Relaxed point defects in Ba3Mo2O9 (R-3c)

Each is one defect in a periodic cell, named by the atoms that it adds and removes. Nearby atoms may have rearranged, and its site needn't be the most stable one. Unless it was free, the lattice is the bulk crystal's, which may come from another functional.

One O vacancy (Ba12Mo8O35, charge +2), loosely relaxed in r2SCAN:
55
Lattice="-5.0657 -8.774 0 -10.1313 0 0 0 -5.8493 -9.2916" pbc="T T T"
Mo -5.067 -8.772 -8.973
Ba -3.415 -5.806 -8.306
O -10.839 -13.005 -8.178
O -8.641 -11.687 -8.226
Ba -13.418 -11.647 -8.185
O -10.876 -10.425 -8.181
O -5.884 -10.185 -8.211
Ba -8.455 -8.875 -8.239
O -3.443 -8.799 -8.215
O -5.873 -7.371 -8.199
O -8.452 -5.835 -8.135
O -11.019 -7.215 -7.952
O -5.991 -13.28 -7.902
Mo -10.027 -5.857 -7.367
Mo -10.066 -11.745 -6.722
O -9.295 -10.3 -5.97
O -4.125 -4.348 -5.964
O -11.692 -11.777 -5.945
Ba -6.722 -11.563 -5.797
Ba -11.798 -8.91 -5.823
O -9.668 -7.048 -5.814
Ba -6.623 -5.844 -5.807
O -9.63 -4.663 -5.805
O -6.631 -8.691 -5.676
O -4.125 -7.351 -5.653
O -4.237 -10.173 -5.648
Mo -5.006 -8.725 -4.898
Mo -10.026 -5.85 -4.252
O -11.05 -7.197 -3.697
O -11.026 -4.49 -3.683
O -8.451 -5.869 -3.486
O -10.95 -10.291 -3.408
O -5.816 -10.048 -3.439
O -13.709 -8.788 -3.391
Ba -8.353 -8.835 -3.434
O -5.774 -7.469 -3.442
O -5.874 -4.334 -3.422
O -3.446 -2.904 -3.403
Ba -8.464 -2.824 -3.382
Ba -3.414 -5.893 -3.312
Mo -5.071 -2.931 -2.647
Mo -5.084 -8.785 -1.959
Ba -11.78 -8.822 -1.179
O -6.723 -8.774 -1.216
O -4.305 -7.377 -1.154
O -9.368 -7.247 -1.169
Ba -6.715 -5.804 -1.151
O -9.359 -4.437 -1.167
O -4.332 -4.213 -1.17
O -6.563 -2.927 -1.165
Ba -1.758 -2.921 -1.162
O -4.332 -1.639 -1.156
O -9.358 -1.414 -1.164
O -11.789 -5.851 -1.111
Mo -10.151 -5.84 -0.368

One O vacancy (Ba12Mo8O35, charge +1, atomic moments summing to 0.9 μB), loosely relaxed in r2SCAN:
55
Lattice="-5.0657 -8.774 0 -10.1313 0 0 0 -5.8493 -9.2916" pbc="T T T"
Mo -5.076 -8.762 -8.972
Ba -3.364 -5.809 -8.286
O -10.84 -12.996 -8.165
Ba -13.437 -11.655 -8.159
O -8.648 -11.674 -8.221
O -10.881 -10.422 -8.172
O -5.896 -10.175 -8.213
Ba -8.479 -8.853 -8.223
O -3.454 -8.814 -8.214
O -5.873 -7.364 -8.193
O -8.408 -5.839 -8.165
O -6.037 -13.283 -7.892
O -11.069 -7.205 -7.948
Mo -9.974 -5.853 -7.36
Mo -10.068 -11.738 -6.714
O -9.291 -10.297 -5.961
O -4.134 -4.344 -5.956
O -11.694 -11.767 -5.936
Ba -6.699 -11.619 -5.794
Ba -11.773 -8.854 -5.824
O -9.61 -7.059 -5.816
Ba -6.654 -5.842 -5.809
O -9.562 -4.651 -5.805
O -4.234 -10.173 -5.656
O -6.634 -8.697 -5.687
O -4.132 -7.353 -5.658
Mo -5.012 -8.731 -4.905
Mo -9.973 -5.854 -4.262
O -11.097 -7.196 -3.705
O -11.076 -4.5 -3.699
O -5.823 -10.05 -3.451
Ba -8.372 -8.827 -3.457
O -5.773 -7.476 -3.454
O -8.407 -5.874 -3.457
O -10.961 -10.301 -3.406
O -13.716 -8.801 -3.396
O -5.874 -4.343 -3.426
O -3.457 -2.891 -3.399
Ba -8.485 -2.847 -3.401
Ba -3.361 -5.885 -3.33
Mo -5.081 -2.941 -2.645
Mo -5.084 -8.783 -1.966
Ba -11.772 -8.81 -1.201
O -6.732 -8.771 -1.244
O -4.304 -7.374 -1.167
O -9.37 -7.251 -1.154
O -9.368 -4.43 -1.154
O -4.341 -4.214 -1.171
O -6.573 -2.926 -1.164
Ba -1.762 -2.92 -1.157
O -4.338 -1.639 -1.154
O -9.37 -1.426 -1.18
O -11.8 -5.854 -1.084
Ba -6.71 -5.815 -1.131
Mo -10.153 -5.841 -0.361

One Ba vacancy (Ba11Mo8O36, charge -2), loosely relaxed in r2SCAN:
55
Lattice="-5.0657 -8.774 0 -10.1313 0 0 0 -5.8493 -9.2916" pbc="T T T"
Mo -5.033 -8.859 -8.989
O -5.825 -7.412 -8.306
O -10.855 -10.382 -8.161
O -5.872 -10.237 -8.204
O -3.414 -8.81 -8.206
O -5.946 -13.225 -8.058
O -10.844 -12.928 -8.071
O -8.628 -11.666 -8.138
Ba -8.411 -8.739 -8.053
O -10.995 -7.253 -8.052
O -8.595 -5.834 -8.11
Ba -13.401 -11.794 -8.046
Ba -3.496 -5.839 -8.012
Mo -10.166 -5.846 -7.28
Mo -10.18 -11.755 -6.627
O -9.346 -10.285 -5.949
Ba -6.744 -11.738 -5.811
O -11.776 -11.591 -5.849
O -6.714 -8.884 -5.781
Ba -11.814 -8.74 -5.815
O -4.192 -7.426 -5.788
O -9.516 -7.15 -5.811
O -1.607 -5.855 -5.808
O -9.519 -4.554 -5.816
O -4.192 -4.276 -5.83
O -4.276 -10.185 -5.679
Mo -5.119 -8.725 -4.999
Mo -10.175 -5.86 -4.343
Ba -8.336 -8.688 -3.586
O -11.01 -7.259 -3.562
Ba -3.498 -5.867 -3.606
O -10.998 -4.453 -3.568
Ba -8.416 -2.968 -3.573
O -5.786 -10.1 -3.475
O -13.695 -8.802 -3.484
O -5.782 -7.552 -3.549
O -8.6 -5.87 -3.519
O -10.943 -10.244 -3.418
O -3.418 -2.89 -3.417
O -5.825 -4.297 -3.32
Mo -5.036 -2.848 -2.634
Mo -4.998 -8.847 -2.041
O -6.648 -8.786 -1.313
O -4.252 -7.373 -1.304
Ba -11.743 -8.773 -1.179
Ba -6.683 -5.856 -1.151
O -6.514 -2.932 -1.167
Ba -1.734 -2.921 -1.169
O -4.278 -1.646 -1.191
O -9.259 -1.445 -1.219
O -9.26 -4.412 -1.122
O -4.273 -4.209 -1.139
O -9.311 -7.255 -1.019
O -11.714 -5.857 -1.023
Mo -10.065 -5.778 -0.293

One Mo vacancy (Ba12Mo7O36, charge -6), loosely relaxed in r2SCAN:
55
Lattice="-5.0657 -8.774 0 -10.1313 0 0 0 -5.8493 -9.2916" pbc="T T T"
Mo -5.074 -8.783 -8.963
O -6.044 -12.697 -8.204
O -6.277 -9.837 -8.196
O -3.553 -9.293 -8.203
O -11.321 -7.658 -8.211
O -5.385 -7.211 -8.202
O -7.966 -5.964 -8.219
O -10.831 -12.963 -8.093
Ba -13.712 -12.249 -8.085
O -10.868 -10.439 -8.116
Ba -8.813 -8.323 -8.084
Ba -2.819 -5.754 -8.071
O -8.67 -11.678 -8.037
Mo -10.07 -11.723 -6.629
Ba -11.778 -8.733 -5.971
Ba -6.851 -5.846 -5.951
Ba -6.677 -11.763 -5.948
O -11.731 -11.661 -5.905
O -9.287 -10.309 -5.832
O -4.281 -4.375 -5.81
O -4.379 -10.249 -5.698
O -6.673 -8.617 -5.7
O -4.104 -7.445 -5.724
O -9.39 -7.286 -5.662
O -1.604 -5.765 -5.658
O -9.252 -4.49 -5.66
Mo -5.047 -8.759 -4.954
Mo -10.135 -5.854 -4.592
O -8.516 -5.921 -3.554
O -5.92 -9.98 -3.491
O -13.721 -8.91 -3.502
Ba -8.482 -8.626 -3.495
O -5.674 -7.429 -3.503
O -10.989 -7.211 -3.544
Ba -3.236 -5.898 -3.483
O -10.859 -4.424 -3.539
Ba -8.549 -3.037 -3.484
O -10.839 -10.242 -3.425
O -5.991 -4.268 -3.423
O -3.452 -3.053 -3.419
Mo -5.073 -2.93 -2.661
Mo -5.078 -8.785 -2.035
O -6.699 -8.636 -1.294
O -4.14 -7.448 -1.305
O -9.444 -1.484 -1.298
O -4.487 -4.283 -1.195
O -6.539 -2.758 -1.196
O -4.192 -1.738 -1.198
Ba -11.69 -8.807 -1.064
O -11.784 -5.84 -1.063
Ba -1.793 -2.996 -1.071
O -9.326 -7.238 -0.979
Ba -6.814 -5.736 -1.048
O -9.3 -4.448 -1.005
Mo -10.187 -5.825 -0.232

One Mo vacancy (Ba12Mo7O36, charge -5, atomic moments summing to 0.8 μB), loosely relaxed in r2SCAN:
55
Lattice="-5.0657 -8.774 0 -10.1313 0 0 0 -5.8493 -9.2916" pbc="T T T"
Mo -5.129 -8.74 -8.968
O -5.989 -12.732 -8.201
O -6.238 -9.899 -8.212
O -3.574 -9.131 -8.198
O -11.227 -7.676 -8.208
O -5.589 -7.193 -8.22
O -8.055 -5.856 -8.214
O -10.923 -12.991 -8.091
Ba -13.677 -12.013 -8.057
O -10.865 -10.466 -8.104
Ba -8.79 -8.442 -8.07
Ba -2.805 -5.792 -8.078
O -8.699 -11.753 -8.038
Mo -10.09 -11.751 -6.623
Ba -6.666 -11.807 -5.915
O -11.743 -11.671 -5.885
Ba -11.758 -8.703 -5.942
O -9.281 -10.338 -5.849
Ba -6.86 -5.83 -5.794
O -4.306 -4.411 -5.816
O -4.349 -10.242 -5.721
O -6.669 -8.65 -5.713
O -4.133 -7.435 -5.742
O -9.343 -7.268 -5.667
O -1.583 -5.795 -5.656
O -9.247 -4.492 -5.652
Mo -5.044 -8.768 -4.969
Mo -10.118 -5.857 -4.591
O -5.882 -9.996 -3.494
O -13.706 -8.88 -3.506
Ba -8.458 -8.653 -3.498
O -5.689 -7.433 -3.513
O -10.96 -7.238 -3.544
O -8.494 -5.916 -3.534
Ba -3.232 -5.894 -3.488
O -10.865 -4.436 -3.537
Ba -8.547 -3.023 -3.473
O -10.853 -10.261 -3.43
O -5.96 -4.291 -3.418
O -3.445 -3.026 -3.421
Mo -5.062 -2.937 -2.654
Mo -5.055 -8.773 -2.034
O -6.686 -8.663 -1.306
O -4.148 -7.416 -1.307
O -9.387 -1.452 -1.289
Ba -11.697 -8.784 -1.233
O -4.479 -4.262 -1.178
O -6.569 -2.764 -1.214
O -4.226 -1.702 -1.199
O -11.798 -5.849 -1.051
Ba -6.802 -5.77 -1.093
Ba -1.774 -2.97 -1.082
O -9.344 -7.269 -0.975
O -9.309 -4.464 -0.981
Mo -10.195 -5.853 -0.238

One interstitial O atom (Ba12Mo8O37, charge -2), loosely relaxed in r2SCAN:
57
Lattice="-5.0657 -8.774 0 -10.1313 0 0 0 -5.8493 -9.2916" pbc="T T T"
Mo -4.979 -9.041 -8.784
O -6.448 -10.178 -8.477
O -3.245 -8.348 -8.467
O -10.838 -13.06 -8.295
Ba -13.308 -12.008 -8.347
O -5.818 -7.49 -8.26
Ba -3.448 -5.836 -8.277
O -8.669 -11.765 -8.167
O -10.866 -10.467 -8.188
Ba -8.462 -8.745 -8.15
O -5.837 -13.255 -8.09
O -10.886 -7.292 -8.05
O -8.481 -5.924 -8.005
O -4.389 -10.109 -7.412
Mo -10.142 -5.877 -7.266
Mo -10.02 -11.758 -6.715
O -11.697 -11.816 -6.052
Ba -6.468 -11.592 -6.078
Ba -11.972 -8.897 -6.087
O -4.252 -4.445 -5.961
O -9.259 -10.362 -5.917
O -9.363 -7.181 -5.779
O -1.454 -5.883 -5.84
Ba -6.792 -5.836 -5.791
O -9.352 -4.598 -5.837
O -6.608 -8.859 -5.677
O -4.159 -7.422 -5.671
O -4.147 -10.188 -5.122
Mo -5.05 -8.699 -4.785
Mo -10.143 -5.908 -4.357
O -11.001 -10.319 -3.679
O -10.967 -7.28 -3.573
O -8.508 -5.864 -3.585
O -10.919 -4.458 -3.635
Ba -8.398 -8.803 -3.547
O -5.839 -7.441 -3.493
Ba -3.412 -5.786 -3.524
O -5.841 -4.356 -3.383
O -3.466 -3.016 -3.389
O -5.858 -9.99 -3.256
Ba -8.472 -3.013 -3.31
O -13.733 -8.628 -3.234
Mo -5.141 -2.787 -2.668
Mo -5.05 -8.779 -1.877
O -4.35 -1.462 -1.471
O -6.572 -2.802 -1.348
Ba -11.732 -8.871 -1.207
O -6.713 -8.67 -1.175
O -4.356 -7.255 -1.194
O -9.295 -7.191 -1.189
O -11.737 -5.816 -1.214
Ba -6.749 -5.805 -1.249
Ba -1.802 -2.902 -1.236
O -9.305 -4.405 -1.078
O -9.306 -1.368 -1.062
O -4.343 -4.161 -1.026
Mo -10.146 -5.841 -0.378

One interstitial O atom (Ba12Mo8O37, charge -1, atomic moments summing to 0.9 μB), loosely relaxed in r2SCAN:
57
Lattice="-5.0657 -8.774 0 -10.1313 0 0 0 -5.8493 -9.2916" pbc="T T T"
Mo -5.07 -8.909 -8.957
O -6.53 -10.131 -8.632
Ba -13.325 -11.869 -8.292
O -3.339 -8.568 -8.32
O -5.866 -7.425 -8.281
O -10.853 -13.049 -8.224
O -8.673 -11.778 -8.154
O -10.857 -10.448 -8.181
Ba -3.427 -5.88 -8.209
O -5.885 -13.203 -8.076
Ba -8.549 -8.738 -8.125
O -10.941 -7.235 -8.047
O -8.513 -5.86 -8.042
O -4.907 -10.147 -7.522
Mo -10.151 -5.814 -7.284
Mo -10.06 -11.748 -6.697
O -11.713 -11.796 -5.994
Ba -6.619 -11.678 -5.904
O -9.293 -10.329 -5.919
Ba -11.818 -8.783 -5.913
Ba -6.789 -5.849 -5.853
O -4.219 -4.389 -5.92
O -9.356 -7.149 -5.807
O -1.459 -5.867 -5.82
O -9.379 -4.567 -5.839
O -6.615 -8.86 -5.683
O -4.189 -7.368 -5.703
O -4.033 -10.129 -5.329
Mo -5.019 -8.715 -4.864
Mo -10.11 -5.89 -4.358
O -10.913 -10.274 -3.568
O -10.924 -7.279 -3.582
O -8.471 -5.85 -3.604
O -10.905 -4.461 -3.614
Ba -8.347 -8.801 -3.515
O -5.794 -7.476 -3.503
Ba -3.378 -5.838 -3.482
O -5.759 -10.048 -3.359
O -5.813 -4.332 -3.407
Ba -8.461 -2.956 -3.376
O -3.405 -2.932 -3.382
O -13.683 -8.658 -3.304
Mo -5.076 -2.841 -2.675
Mo -5.01 -8.81 -1.934
Ba -6.741 -5.882 -1.304
O -6.522 -2.809 -1.305
O -4.312 -1.621 -1.257
Ba -11.721 -8.844 -1.199
O -6.679 -8.744 -1.239
O -9.289 -7.251 -1.153
O -4.301 -7.326 -1.192
O -11.716 -5.851 -1.167
O -9.285 -4.447 -1.094
O -4.339 -4.215 -1.099
Ba -1.771 -2.918 -1.149
O -9.284 -1.411 -1.115
Mo -10.107 -5.863 -0.355

One interstitial Ba atom (Ba13Mo8O36, charge +2), loosely relaxed in r2SCAN:
57
Lattice="-5.0657 -8.774 0 -10.1313 0 0 0 -5.8493 -9.2916" pbc="T T T"
Mo -5.131 -8.965 -9.194
Ba -6.92 -13.205 -9.07
O -6.017 -10.383 -8.562
O -6.021 -7.576 -8.425
O -3.572 -8.836 -8.306
O -10.833 -10.337 -8.183
Ba -8.437 -8.833 -8.21
O -10.896 -12.939 -8.072
Ba -13.329 -11.615 -8.15
O -8.668 -11.648 -8.113
O -0.99 -6.759 -8.031
O -8.366 -5.896 -8.032
Ba -4.017 -6.178 -7.824
O -5.283 -12.908 -7.454
Mo -9.861 -5.849 -7.083
Mo -10.108 -11.652 -6.649
O -6.637 -8.687 -5.951
O -11.741 -11.557 -5.921
O -9.273 -10.235 -5.938
O -9.397 -7.195 -5.852
O -4.213 -4.284 -5.896
O -4.169 -10.062 -5.835
Ba -11.774 -8.643 -5.837
Ba -6.77 -5.757 -5.712
Ba -6.77 -11.657 -5.644
O -4.113 -7.321 -5.637
O -1.386 -5.668 -5.598
O -9.136 -4.678 -5.514
Mo -5.104 -8.736 -5.071
Mo -10.217 -5.719 -4.166
O -5.672 -10.011 -3.704
O -5.705 -4.024 -3.718
Ba -8.42 -2.716 -3.655
O -10.847 -10.035 -3.575
Ba -8.381 -8.648 -3.64
O -5.789 -7.432 -3.626
O -10.974 -7.198 -3.499
O -8.525 -6 -3.537
Ba -3.384 -5.809 -3.452
O -13.658 -8.702 -3.407
O -3.299 -2.721 -3.445
O -10.876 -4.304 -3.336
Mo -4.963 -2.627 -2.802
Mo -4.962 -8.772 -2.121
Ba -6.76 -5.32 -1.967
O -6.692 -9.009 -1.61
O -6.533 -2.838 -1.462
O -4.321 -4.155 -1.36
Ba -11.754 -8.745 -1.213
O -4.566 -7.295 -1.165
O -4.341 -1.592 -1.234
O -9.306 -1.375 -1.249
O -11.739 -5.838 -1.076
O -9.259 -4.452 -1.126
Ba -1.72 -2.855 -1.135
O -9.33 -7.273 -0.984
Mo -10.112 -5.794 -0.316

One interstitial Mo atom (Ba12Mo9O36, charge +6), loosely relaxed in r2SCAN:
57
Lattice="-5.0657 -8.774 0 -10.1313 0 0 0 -5.8493 -9.2916" pbc="T T T"
Mo -5.074 -14.18 -9.29
Mo -5.116 -8.761 -9
O -5.883 -10.179 -8.215
Ba -8.452 -8.909 -8.222
O -3.496 -8.73 -8.202
O -5.929 -7.359 -8.216
Ba -3.528 -5.797 -8.202
O -5.941 -13.182 -8.114
O -10.885 -12.983 -8.135
O -8.654 -11.691 -8.102
Ba -13.364 -11.511 -8.095
O -10.875 -10.386 -8.111
O -10.917 -7.042 -8.114
O -8.737 -5.771 -8.084
Mo -10.072 -11.701 -6.65
Mo -10.197 -6.169 -6.662
Ba -6.7 -5.711 -5.953
O -11.741 -11.732 -5.901
Ba -6.825 -11.681 -5.885
O -9.313 -10.29 -5.861
O -6.749 -8.737 -5.879
O -4.248 -7.275 -5.887
O -4.217 -4.344 -5.886
O -4.295 -10.143 -5.792
Ba -11.819 -9.001 -5.776
O -9.383 -7.403 -5.735
O -1.538 -5.946 -5.657
O -9.43 -4.729 -5.716
Mo -5.111 -8.662 -5.319
Mo -10.136 -5.77 -3.962
O -5.794 -10.35 -3.56
O -13.639 -8.867 -3.581
O -5.776 -7.688 -3.579
O -10.951 -7.231 -3.461
O -8.46 -5.871 -3.479
Ba -8.191 -3.024 -3.529
O -10.933 -10.293 -3.403
Ba -8.506 -8.821 -3.384
Ba -3.443 -5.762 -3.421
O -10.944 -4.369 -3.371
O -5.817 -4.332 -3.411
O -3.385 -2.891 -3.42
Mo -4.998 -9.121 -2.619
Mo -4.993 -2.911 -2.643
O -6.47 -8.734 -1.206
O -4.246 -7.303 -1.17
Ba -6.839 -5.625 -1.194
O -4.319 -4.186 -1.178
O -6.559 -2.903 -1.178
O -4.311 -1.612 -1.183
O -9.337 -1.185 -1.151
Ba -11.678 -8.825 -1.148
O -9.312 -7.215 -1.088
O -11.778 -5.848 -1.086
O -9.356 -4.436 -1.081
Ba -1.808 -2.993 -1.04
Mo -10.172 -5.845 -0.296

One interstitial Mo atom (Ba12Mo9O36, charge +5, atomic moments summing to 0.9 μB), loosely relaxed in r2SCAN:
57
Lattice="-5.0657 -8.774 0 -10.1313 0 0 0 -5.8493 -9.2916" pbc="T T T"
Mo -5.074 -14.306 -9.268
Mo -5.112 -8.769 -9.006
O -5.887 -10.186 -8.222
Ba -8.447 -8.906 -8.205
O -3.492 -8.76 -8.213
O -5.914 -7.365 -8.224
Ba -3.497 -5.796 -8.195
O -5.929 -13.205 -8.113
O -10.877 -12.99 -8.125
O -8.65 -11.692 -8.098
Ba -13.394 -11.559 -8.1
O -10.882 -10.396 -8.107
O -10.947 -7.107 -8.105
O -8.642 -5.777 -8.076
Mo -10.136 -6.1 -6.73
Mo -10.076 -11.699 -6.648
O -11.738 -11.722 -5.896
Ba -6.794 -11.68 -5.883
O -9.312 -10.287 -5.86
O -6.704 -8.761 -5.869
O -4.218 -7.286 -5.923
Ba -6.706 -5.727 -5.912
O -4.223 -4.341 -5.879
Ba -11.806 -8.939 -5.798
O -9.32 -7.361 -5.809
O -4.268 -10.15 -5.747
O -1.485 -5.904 -5.654
O -9.423 -4.663 -5.675
Mo -5.071 -8.65 -5.276
Mo -10.162 -5.741 -4.015
O -13.695 -8.821 -3.588
O -5.784 -7.623 -3.631
O -5.854 -10.301 -3.51
O -10.941 -7.233 -3.506
O -8.488 -5.856 -3.493
Ba -8.244 -2.983 -3.502
O -10.944 -10.29 -3.402
Ba -8.512 -8.793 -3.423
Ba -3.441 -5.792 -3.404
O -5.838 -4.326 -3.408
O -3.405 -2.897 -3.431
O -10.967 -4.376 -3.335
Mo -5.063 -9.057 -2.561
Mo -5.005 -2.909 -2.643
Ba -11.706 -8.819 -1.153
O -6.54 -8.749 -1.224
O -4.279 -7.344 -1.172
Ba -6.816 -5.68 -1.19
O -4.318 -4.194 -1.188
O -6.565 -2.917 -1.176
O -4.319 -1.617 -1.186
O -9.312 -1.24 -1.171
O -9.32 -7.227 -1.083
O -11.779 -5.856 -1.074
O -9.347 -4.448 -1.063
Ba -1.807 -2.989 -1.048
Mo -10.169 -5.853 -0.288

O in place of one Ba atom (Ba11Mo8O37, charge -2), loosely relaxed in r2SCAN:
56
Lattice="-5.0657 -8.774 0 -10.1313 0 0 0 -5.8493 -9.2916" pbc="T T T"
Mo -5.047 -8.857 -9.015
O -5.83 -10.296 -8.296
O -5.845 -7.441 -8.275
O -10.881 -10.386 -8.162
O -3.426 -8.815 -8.231
O -5.954 -13.247 -8.119
O -10.876 -12.929 -8.074
Ba -13.434 -11.821 -8.05
O -8.65 -11.664 -8.121
Ba -8.441 -8.744 -8.059
O -11.02 -7.303 -8.068
O -8.634 -5.881 -8.087
Ba -3.569 -5.857 -7.959
Mo -10.234 -5.874 -7.303
Mo -10.214 -11.746 -6.627
O -6.673 -9.073 -6.026
Ba -6.768 -11.769 -5.927
O -9.394 -10.275 -5.942
O -1.625 -5.828 -5.885
O -11.812 -11.582 -5.849
O -4.313 -10.221 -5.768
Ba -11.855 -8.737 -5.801
O -9.539 -7.144 -5.786
O -9.511 -4.565 -5.844
O -4.228 -4.266 -5.826
O -4.123 -7.478 -5.68
Mo -5.19 -8.785 -5.061
O -6.458 -7.293 -4.403
Mo -10.117 -5.819 -4.368
Ba -8.461 -8.743 -3.603
O -11.047 -7.175 -3.589
Ba -3.357 -5.764 -3.591
O -10.964 -4.376 -3.641
Ba -8.396 -2.95 -3.588
O -5.906 -9.816 -3.536
O -10.941 -10.197 -3.391
O -13.73 -8.91 -3.437
O -8.623 -5.821 -3.444
O -5.887 -4.219 -3.367
O -3.423 -2.848 -3.437
O -5.565 -7.118 -3.271
Mo -5.043 -2.843 -2.646
Mo -4.925 -8.827 -1.997
O -6.611 -8.756 -1.345
O -4.148 -7.402 -1.226
Ba -6.719 -5.851 -1.166
O -4.279 -4.185 -1.213
O -6.526 -2.903 -1.171
O -4.287 -1.623 -1.173
O -9.328 -1.503 -1.2
Ba -11.719 -8.775 -1.133
O -9.258 -4.411 -1.109
Ba -1.75 -2.879 -1.127
O -9.342 -7.256 -1.003
O -11.722 -5.817 -1.048
Mo -10.088 -5.766 -0.291

O in place of one Ba atom (Ba11Mo8O37, charge -4), loosely relaxed in r2SCAN:
56
Lattice="-5.0657 -8.774 0 -10.1313 0 0 0 -5.8493 -9.2916" pbc="T T T"
Mo -5.029 -8.779 -8.831
O -10.731 -10.152 -8.508
O -8.448 -11.524 -8.42
Ba -13.402 -11.742 -8.314
O -3.334 -8.7 -8.189
O -5.686 -7.266 -8.17
O -8.45 -5.814 -8.15
Ba -3.288 -5.809 -8.215
O -10.809 -12.876 -8.055
O -10.916 -7.175 -8.107
O -5.828 -13.22 -8.011
O -5.812 -10.153 -8.012
Ba -8.436 -8.813 -8.018
Mo -9.984 -5.869 -7.268
Mo -10.468 -12.244 -6.346
O -12.127 -11.317 -6.207
O -3.796 -4.442 -6.134
Ba -6.841 -11.736 -5.864
O -9.58 -10.669 -5.885
Ba -11.79 -8.818 -5.941
O -9.481 -7.23 -5.912
O -4.249 -7.545 -5.804
O -1.568 -5.992 -5.786
O -9.568 -4.623 -5.791
O -6.857 -8.911 -5.724
O -4.466 -10.265 -5.594
O -6.117 -4.628 -5.221
Mo -5.229 -8.769 -4.976
Mo -10.389 -5.941 -4.344
Ba -3.803 -5.795 -3.856
Ba -8.258 -3.23 -3.898
O -8.734 -5.961 -3.662
O -5.839 -7.557 -3.553
O -11.042 -7.443 -3.595
O -11.172 -4.546 -3.553
O -13.779 -8.859 -3.481
Ba -8.384 -8.63 -3.47
O -5.903 -10.105 -3.396
O -3.545 -3.007 -3.41
O -11.067 -10.358 -3.348
O -5.933 -4.323 -2.867
Mo -5.059 -2.823 -2.468
Mo -4.953 -8.903 -2.035
O -9.186 -4.441 -1.435
O -6.616 -8.755 -1.275
O -4.226 -7.386 -1.331
Ba -1.698 -2.966 -1.268
O -4.244 -1.571 -1.206
O -9.262 -1.463 -1.151
Ba -11.703 -8.672 -1.135
O -11.64 -5.92 -1.056
O -9.302 -7.271 -1.047
Ba -6.649 -5.961 -1.019
O -4.242 -4.14 -0.965
O -6.475 -2.797 -0.896
Mo -9.94 -5.626 -0.332

O in place of one Ba atom (Ba11Mo8O37, charge -1, atomic moments summing to 0.8 μB), loosely relaxed in r2SCAN:
56
Lattice="-5.0657 -8.774 0 -10.1313 0 0 0 -5.8493 -9.2916" pbc="T T T"
Mo -5.015 -8.836 -8.984
O -3.364 -8.786 -8.265
O -5.802 -7.411 -8.268
O -10.884 -10.405 -8.179
O -5.77 -10.241 -8.161
O -5.901 -13.249 -8.071
O -10.85 -12.939 -8.113
Ba -13.407 -11.803 -8.085
O -8.628 -11.676 -8.122
O -10.925 -7.274 -8.064
O -8.546 -5.87 -8.123
Ba -3.451 -5.838 -8.057
Ba -8.425 -8.76 -8.046
Mo -10.108 -5.859 -7.281
Mo -10.18 -11.802 -6.634
Ba -6.79 -11.816 -5.879
O -11.781 -11.642 -5.873
O -9.377 -10.319 -5.943
O -6.686 -8.991 -5.89
Ba -11.766 -8.751 -5.895
O -4.169 -7.537 -5.938
O -9.515 -7.171 -5.791
O -1.602 -5.871 -5.828
O -9.507 -4.586 -5.828
O -4.216 -4.331 -5.834
O -4.207 -10.328 -5.733
Mo -5.056 -8.866 -5.182
O -6.136 -7.019 -4.405
Mo -10.236 -5.877 -4.349
O -5.917 -9.749 -3.552
Ba -8.465 -8.712 -3.631
O -3.847 -8.514 -3.585
O -11.083 -7.264 -3.564
Ba -3.459 -5.794 -3.579
O -11.024 -4.414 -3.605
Ba -8.346 -3.135 -3.617
O -8.678 -5.871 -3.509
O -11.035 -10.24 -3.377
O -3.445 -2.83 -3.448
O -5.855 -4.257 -3.309
O -6.083 -7.053 -3.072
Mo -5.045 -2.828 -2.633
Mo -5.025 -8.818 -1.991
O -9.242 -1.467 -1.362
O -4.233 -7.39 -1.254
O -6.646 -8.821 -1.242
O -4.263 -4.173 -1.175
Ba -1.745 -2.925 -1.159
O -4.304 -1.602 -1.206
Ba -11.736 -8.789 -1.096
O -11.749 -5.844 -1.089
O -9.286 -4.396 -1.101
O -6.517 -2.94 -1.102
O -9.334 -7.229 -1.025
Ba -6.78 -5.751 -0.937
Mo -10.13 -5.77 -0.313

O in place of one Ba atom (Ba11Mo8O37, charge -3, atomic moments summing to 0.9 μB), loosely relaxed in r2SCAN:
56
Lattice="-5.0657 -8.774 0 -10.1313 0 0 0 -5.8493 -9.2916" pbc="T T T"
Mo -5.047 -8.852 -8.895
Ba -13.442 -11.812 -8.261
O -10.784 -10.394 -8.285
O -10.847 -12.956 -8.167
O -8.606 -11.693 -8.218
O -3.389 -8.754 -8.182
O -5.778 -7.371 -8.237
O -8.52 -5.866 -8.153
O -5.856 -10.234 -8.095
O -10.954 -7.248 -8.062
Ba -3.402 -5.839 -8.075
O -5.879 -13.258 -8.019
Ba -8.453 -8.843 -8.036
Mo -10.049 -5.89 -7.267
Mo -10.298 -11.919 -6.624
O -12.065 -11.259 -6.202
O -3.975 -4.351 -5.992
O -9.466 -10.436 -5.934
Ba -11.843 -8.734 -5.853
O -9.501 -7.198 -5.858
Ba -6.793 -11.763 -5.828
O -6.815 -8.883 -5.756
O -4.247 -7.452 -5.796
O -1.584 -5.916 -5.756
O -9.53 -4.604 -5.806
O -4.413 -10.201 -5.632
O -6.249 -4.219 -5.443
Mo -5.205 -8.716 -4.996
Mo -10.277 -5.895 -4.334
Ba -8.305 -3.108 -3.789
Ba -3.592 -5.874 -3.686
O -11.006 -7.356 -3.56
O -8.651 -5.918 -3.598
O -13.744 -8.826 -3.488
Ba -8.379 -8.678 -3.53
O -5.827 -7.558 -3.545
O -11.04 -4.485 -3.534
O -11.008 -10.381 -3.393
O -5.864 -10.098 -3.429
O -3.445 -2.981 -3.405
O -5.813 -4.407 -3.025
Mo -5.014 -2.886 -2.545
Mo -4.985 -8.908 -2.044
O -6.63 -8.793 -1.274
O -4.25 -7.4 -1.326
Ba -11.747 -8.798 -1.154
O -9.2 -4.441 -1.227
Ba -1.7 -2.951 -1.169
O -4.27 -1.634 -1.203
O -9.253 -1.48 -1.194
O -9.275 -7.29 -1.069
O -11.672 -5.889 -1.108
Ba -6.681 -5.941 -1.051
O -4.215 -4.198 -1.015
O -6.48 -2.921 -1.021
Mo -10.019 -5.772 -0.356
